Relaxed surfaces of SnBTb3 (Pm-3m)

Miller indices refer to the conventional cell with roughly a = 5.0 Å. A slab's termination, or an adsorbate's site, needn't be the most stable one. Unless it was free, the lattice is the bulk crystal's, which may come from another functional.

A (100) slab (3 B, 3 Sn and 9 Tb atoms), relaxed in r2SCAN with the first 5 atoms held:
15
Lattice="5.0256 0 0 0 5.0256 0 0 0 27.9441" pbc="T T F"
Tb 2.513 0 12.716
Tb 0 2.513 12.716
B 2.513 2.513 12.716
Sn 0 0 15.228
Tb 2.513 2.513 15.228
Tb 2.513 0 7.709
Tb 0 2.513 7.709
B 2.513 2.513 7.7
Sn 0 0 10.138
Tb 2.513 2.513 10.17
Tb 2.513 0 17.79
Tb 0 2.513 17.79
B 2.513 2.513 17.813
Sn 0 0 19.912
Tb 2.513 2.513 20.275

A (110) slab (4 B, 4 Sn and 12 Tb atoms), relaxed in r2SCAN:
20
Lattice="5.0256 0 0 0 7.1073 0 0 0 29.5946" pbc="T T F"
Tb 2.513 2.27 8.222
B 2.513 0.164 9.376
Tb 0 7.02 9.466
Sn 0 3.318 9.781
Tb 2.513 5.071 10.96
Tb 2.513 1.531 11.463
B 2.513 3.587 13.042
Sn 0 7.036 12.972
Tb 0 3.502 13.1
Tb 2.513 5.585 14.525
Tb 2.513 2.032 15.07
Tb 0 7.056 16.494
B 2.513 0.033 16.552
Sn 0 3.482 16.622
Tb 2.513 5.085 18.132
Tb 2.513 1.518 18.634
Sn 0 6.872 19.813
Tb 0 3.467 20.129
B 2.513 3.718 20.218
Tb 2.513 5.824 21.372

A (310) slab (14 B, 14 Sn and 42 Tb atoms), relaxed in r2SCAN:
70
Lattice="10.0513 0 0 0 15.8925 0 0 0 26.5047" pbc="T T F"
Tb 2.513 12.716 7.852
Tb 2.513 5.757 8.106
B 2.513 3.394 8.483
B 7.538 3.096 8.57
Tb 5.068 3.389 8.599
Tb 10.009 3.389 8.599
Sn 0.115 11.036 8.88
Sn 4.911 11.036 8.88
Tb 7.538 8.702 9.311
Tb 2.513 0.912 9.403
Tb 2.513 8.878 9.386
Tb 7.538 0.926 9.553
B 2.513 14.277 9.835
Tb 5.046 14.158 9.996
Tb 10.031 14.158 9.996
B 7.538 14.386 10.052
Sn 0.136 6.4 10.245
Sn 4.889 6.4 10.245
Tb 7.538 11.868 10.544
Tb 7.538 4.434 10.646
Tb 2.513 4.019 10.951
Tb 2.513 11.903 11.033
Sn 0.059 1.58 11.574
Sn 4.966 1.58 11.574
B 7.538 9.545 11.629
B 2.513 9.499 11.734
Tb 5.028 9.532 11.723
Tb 10.049 9.532 11.723
Tb 7.538 14.98 12.409
Tb 7.538 7.224 12.514
Tb 2.513 14.987 12.461
Tb 2.513 7.175 12.689
B 7.538 4.766 13.168
Tb 0 4.768 13.252
B 2.513 4.769 13.337
Tb 5.026 4.768 13.252
Sn 0 12.714 13.252
Sn 5.026 12.714 13.252
Tb 7.538 2.361 13.816
Tb 2.513 2.311 13.99
Tb 7.538 10.441 14.044
Tb 2.513 10.448 14.096
Tb 0.002 0.003 14.781
Tb 5.024 0.003 14.781
B 7.538 0.037 14.771
Sn 5.085 7.955 14.931
Sn 9.992 7.955 14.931
B 2.513 15.883 14.876
Tb 7.538 13.524 15.471
Tb 7.538 5.516 15.554
Tb 2.513 5.102 15.859
Tb 2.513 13.56 15.96
Sn 5.162 3.135 16.26
Sn 9.915 3.135 16.26
B 2.513 11.042 16.453
Tb 0.021 11.27 16.509
Tb 5.005 11.27 16.509
B 7.538 11.151 16.67
Tb 2.513 8.609 16.952
Tb 7.538 0.658 17.119
Tb 7.538 8.623 17.102
Tb 2.513 0.834 17.193
Sn 5.14 14.392 17.625
Sn 9.937 14.392 17.625
Tb 0.042 6.146 17.905
Tb 4.983 6.146 17.905
B 2.513 6.44 17.935
B 7.538 6.141 18.022
Tb 7.538 3.779 18.399
Tb 7.538 12.712 18.653

A (210) slab (12 B, 12 Sn and 36 Tb atoms), relaxed in r2SCAN:
60
Lattice="10.0513 0 0 0 11.2377 0 0 0 28.8652" pbc="T T F"
Tb 2.452 5.861 8.107
Sn 10.039 11.139 8.188
Tb 10.006 3.078 8.395
B 2.469 3.615 8.754
B 7.542 3.351 8.862
Tb 5.053 3.628 8.931
Tb 7.937 8.849 8.879
Tb 2.201 9.042 8.911
Tb 2.449 1.178 9.881
Tb 7.588 1.175 9.934
Sn 4.912 6.781 10.042
Sn 0.118 6.857 10.205
Tb 7.746 4.691 10.848
B 7.533 10.069 10.962
B 2.533 10.159 11.028
Tb 2.319 4.421 11.125
Tb 5.023 10.046 11.062
Tb 0.011 10.165 11.26
Sn 5.003 2.24 12.112
Sn 0.006 2.244 12.242
Tb 7.52 7.874 12.196
Tb 2.53 7.882 12.261
Tb 5.023 5.562 13.217
Tb 7.531 0.022 13.267
Tb 2.527 0.065 13.316
B 7.54 5.608 13.289
Tb 0.002 5.625 13.382
B 2.517 5.619 13.361
Tb 7.54 3.34 14.307
Sn 5.034 8.995 14.378
Sn 0.009 8.986 14.487
Tb 2.514 3.403 14.558
Tb 5.027 1.117 15.483
B 7.543 1.123 15.504
Tb 7.552 6.678 15.549
B 2.514 1.134 15.577
Tb 10.049 1.181 15.649
Tb 2.506 6.721 15.599
Sn 5.032 4.499 16.623
Tb 7.556 10.098 16.604
Tb 2.494 10.106 16.67
Sn 10.029 4.503 16.753
Tb 5.037 7.815 17.605
Tb 7.345 2.322 17.741
B 7.559 7.821 17.837
Tb 10.049 7.934 17.803
B 2.508 7.912 17.903
Tb 2.72 2.052 18.017
Sn 5.143 11.123 18.661
Sn 9.937 11.199 18.823
Tb 2.562 5.567 18.931
Tb 7.475 5.565 18.984
Tb 0.028 3.114 19.934
B 2.516 3.391 20.003
Tb 7.227 8.939 19.954
Tb 2.912 9.131 19.986
B 7.495 3.128 20.111
Tb 4.98 3.664 20.47
Sn 5.014 6.841 20.678
Tb 7.478 0.882 20.758
